Relaxed structures: P63/mmc Nd(0001) on Fd-3m HfMo2(111)

9 cells of Nd(0001) on 4 of HfMo2(111), with [2-1-10] along [10-1]; the film is strained by −3.8% and −3.8% in the plane and +5.8% along its normal. The learned potential PET-MAD placed the film on the substrate, for up to three pairs of terminations. DFT then relaxed up to 6 Å on each side of the interface, with the rest of the substrate held and the rest of the film rigid, and the same atoms of each slab alone.

The strained slab of P63/mmc Nd(0001) alone (Nd36), relaxed in r2SCAN+rVV10:
36
Lattice="10.6565 0 0 -5.3282 9.2288 0 0 0 23.04" pbc="T T F"
Nd -0.987 2.099 7.202
Nd 4.339 5.163 7.19
Nd -0.988 8.226 7.206
Nd 2.548 2.101 7.304
Nd 6.092 2.056 7.326
Nd 0.769 5.145 7.347
Nd -4.566 8.223 7.323
Nd 2.553 8.269 7.304
Nd -2.782 5.181 7.359
Nd 2.505 0.082 10.146
Nd 4.259 3.19 10.143
Nd 6.019 0.062 10.166
Nd 9.592 0.109 10.155
Nd 0.696 3.139 10.17
Nd 7.826 3.146 10.168
Nd 2.503 6.239 10.155
Nd 6.015 6.222 10.174
Nd -1.067 6.256 10.176
Nd -1.048 2.159 13.27
Nd 2.505 2.159 13.27
Nd 6.057 2.159 13.27
Nd -2.824 5.236 13.27
Nd 0.729 5.236 13.27
Nd 4.281 5.236 13.27
Nd -4.6 8.312 13.27
Nd -1.048 8.312 13.27
Nd 2.505 8.312 13.27
Nd 0.727 1.128 16.303
Nd 4.279 1.128 16.303
Nd 7.831 1.128 16.303
Nd -1.049 4.205 16.303
Nd 2.503 4.205 16.303
Nd 6.055 4.205 16.303
Nd -2.825 7.281 16.303
Nd 0.727 7.281 16.303
Nd 4.279 7.281 16.303

The interface (Hf24Mo48Nd36), relaxed in r2SCAN+rVV10:
108
Lattice="10.6565 0 0 -5.3282 9.2288 0 0 0 38.4" pbc="T T F"
Mo -0.001 0.01 7.621
Mo 5.328 0.01 7.621
Mo -2.665 4.624 7.621
Mo 2.663 4.624 7.621
Hf 0.005 3.092 8.081
Hf 5.333 3.092 8.081
Hf -2.659 7.706 8.081
Hf 2.669 7.706 8.081
Mo 1.351 0.783 9.547
Mo 6.68 0.783 9.547
Mo 2.669 3.063 9.548
Mo 7.997 3.063 9.548
Mo -1.313 5.397 9.547
Mo 4.016 5.397 9.547
Mo 0.005 7.678 9.548
Mo 5.333 7.678 9.548
Mo 3.988 0.783 9.55
Mo 9.316 0.783 9.55
Mo 1.324 5.397 9.55
Mo 6.652 5.397 9.55
Hf 0.003 3.08 11.191
Hf 5.331 3.08 11.191
Hf -2.661 7.695 11.191
Hf 2.667 7.695 11.191
Mo 2.667 1.539 11.711
Mo 7.995 1.539 11.711
Mo 0.003 6.153 11.711
Mo 5.331 6.153 11.711
Hf 0.001 0.003 12.273
Hf 5.33 0.003 12.273
Hf -2.663 4.617 12.273
Hf 2.665 4.617 12.273
Mo 2.664 0 13.887
Mo 7.992 0 13.887
Mo -1.332 2.307 13.887
Mo 1.332 2.307 13.887
Mo 3.996 2.307 13.887
Mo 6.66 2.307 13.887
Mo 0 4.614 13.887
Mo 5.328 4.614 13.887
Mo -3.996 6.922 13.887
Mo -1.332 6.922 13.887
Mo 1.332 6.922 13.887
Mo 3.996 6.922 13.887
Hf 0 0.002 15.533
Hf 5.328 0.002 15.539
Hf -2.664 4.615 15.526
Hf 2.662 4.614 15.515
Mo 0.001 3.076 16.04
Mo 5.329 3.079 16.044
Mo 2.664 7.695 16.044
Mo -2.659 7.696 16.054
Hf 2.671 1.547 16.591
Hf 7.993 1.544 16.603
Hf 5.325 6.149 16.579
Hf 0.01 6.15 16.583
Mo 0.008 1.496 18.25
Mo 1.339 3.842 18.237
Mo 4.007 3.831 18.234
Mo -1.366 3.875 18.245
Mo -2.658 6.163 18.225
Mo 2.664 6.153 18.224
Mo 1.277 8.504 18.247
Mo 5.321 1.492 18.274
Mo 6.697 3.874 18.254
Mo -3.981 8.456 18.254
Mo -1.352 8.457 18.267
Mo 4.033 8.491 18.251
Hf 2.663 1.639 19.658
Hf 7.997 1.572 19.674
Hf 0.09 6.13 19.67
Hf 5.255 6.104 19.668
Nd 2.681 4.515 21.143
Nd -2.651 5.292 21.133
Nd -0.196 2.94 21.243
Nd 2.673 8.041 21.238
Nd -4.648 8.891 21.162
Nd -0.669 8.97 21.2
Nd 5.574 2.934 21.322
Nd 5.186 6.105 22.822
Nd 0.209 6.077 22.853
Nd 8.539 1.565 23.803
Nd 2.166 1.641 23.921
Nd -1.976 7.706 24.62
Nd 5.367 1.44 24.77
Nd 7.201 4.625 24.847
Nd 1.984 7.686 24.849
Nd 3.447 4.578 24.946
Nd -0.055 4.032 25.013
Nd 5.388 8.349 25.01
Nd 0.035 2.471 27.773
Nd 3.587 2.471 27.773
Nd 7.139 2.471 27.773
Nd -1.741 5.548 27.773
Nd 1.811 5.548 27.773
Nd 5.363 5.548 27.773
Nd -3.518 8.624 27.773
Nd 0.035 8.624 27.773
Nd 3.587 8.624 27.773
Nd 0.039 0.416 30.806
Nd 3.591 0.416 30.806
Nd 7.143 0.416 30.806
Nd -1.737 3.493 30.806
Nd 1.815 3.493 30.806
Nd 5.367 3.493 30.806
Nd -3.513 6.569 30.806
Nd 0.039 6.569 30.806
Nd 3.591 6.569 30.806

The interface (Hf24Mo48Nd36), relaxed in r2SCAN+rVV10:
108
Lattice="10.6565 0 0 -5.3282 9.2288 0 0 0 35.84" pbc="T T F"
Mo 1.289 0.737 6.592
Mo 4.044 0.738 6.592
Mo 6.617 0.737 6.592
Mo 9.372 0.738 6.592
Mo 2.661 3.127 6.601
Mo 7.989 3.127 6.601
Mo -1.375 5.351 6.592
Mo 1.38 5.352 6.592
Mo 3.953 5.351 6.592
Mo 6.708 5.352 6.592
Mo -0.003 7.741 6.601
Mo 5.325 7.741 6.601
Hf 0 3.077 8.067
Hf 5.328 3.077 8.067
Hf -2.665 7.692 8.067
Hf 2.664 7.692 8.067
Mo 2.664 1.537 8.648
Mo 7.992 1.537 8.648
Mo 0 6.152 8.648
Mo 5.328 6.152 8.648
Hf 5.326 0 9.185
Hf 10.654 0 9.185
Hf 2.662 4.615 9.185
Hf 7.99 4.615 9.185
Mo -1.331 2.306 10.786
Mo 1.331 2.306 10.786
Mo 3.998 2.306 10.786
Mo 6.66 2.306 10.786
Mo -0.001 4.61 10.784
Mo 5.327 4.61 10.784
Mo -3.995 6.921 10.786
Mo -1.333 6.92 10.786
Mo 1.334 6.921 10.786
Mo 3.996 6.92 10.786
Mo -2.666 9.224 10.784
Mo 2.663 9.224 10.784
Hf 0 0 12.403
Hf 5.328 0 12.403
Hf -2.664 4.614 12.403
Hf 2.664 4.614 12.403
Mo -0.001 3.076 12.942
Mo 5.33 3.078 12.938
Mo -2.666 7.684 12.939
Mo 2.666 7.687 12.95
Hf 2.658 1.534 13.495
Hf 7.994 1.536 13.5
Hf 0.009 6.155 13.507
Hf 5.324 6.152 13.504
Mo -0.005 1.524 15.132
Mo 5.314 1.518 15.12
Mo 3.972 3.845 15.122
Mo 6.657 3.848 15.125
Mo -1.324 3.854 15.11
Mo 1.338 3.863 15.12
Mo -2.657 6.154 15.111
Mo 2.671 6.161 15.141
Mo -4.01 8.463 15.126
Mo -1.318 8.459 15.117
Mo 1.331 8.469 15.137
Mo 4.003 8.465 15.135
Hf 2.592 1.512 16.646
Hf 8.031 1.556 16.669
Hf 0.027 6.155 16.728
Hf 5.335 6.181 16.697
Mo 5.343 0.065 17.437
Mo 2.727 4.595 17.429
Mo 7.874 4.565 17.369
Mo 0.034 0.037 17.46
Hf -0.008 3.122 17.605
Hf 5.289 3.055 17.594
Hf -2.622 7.659 17.578
Hf 2.681 7.726 17.656
Nd 6.939 1.624 19.812
Nd 3.168 1.712 19.807
Nd 5.021 4.978 19.909
Nd -0.235 7.883 19.875
Nd 1.469 4.89 19.974
Nd -0.411 1.518 20.144
Nd -2.024 4.852 20.055
Nd -4.103 7.908 20.109
Nd 3.306 7.8 20.65
Nd 4.952 2.79 22.968
Nd 8.438 2.798 23.02
Nd -0.373 5.939 23.04
Nd -2.191 8.969 22.989
Nd 1.354 2.807 23.053
Nd 6.683 5.88 23.056
Nd 1.314 9.012 23.142
Nd 3.141 5.765 23.178
Nd 4.987 8.999 23.278
Nd -0.402 1.766 26.108
Nd 3.15 1.766 26.108
Nd 6.702 1.766 26.108
Nd -2.178 4.842 26.108
Nd 1.374 4.842 26.108
Nd 4.926 4.842 26.108
Nd -3.954 7.919 26.108
Nd -0.402 7.919 26.108
Nd 3.15 7.919 26.108
Nd 1.372 0.735 29.141
Nd 4.924 0.735 29.141
Nd 8.476 0.735 29.141
Nd -0.404 3.811 29.141
Nd 3.148 3.811 29.141
Nd 6.7 3.811 29.141
Nd -2.18 6.888 29.141
Nd 1.372 6.888 29.141
Nd 4.924 6.888 29.141
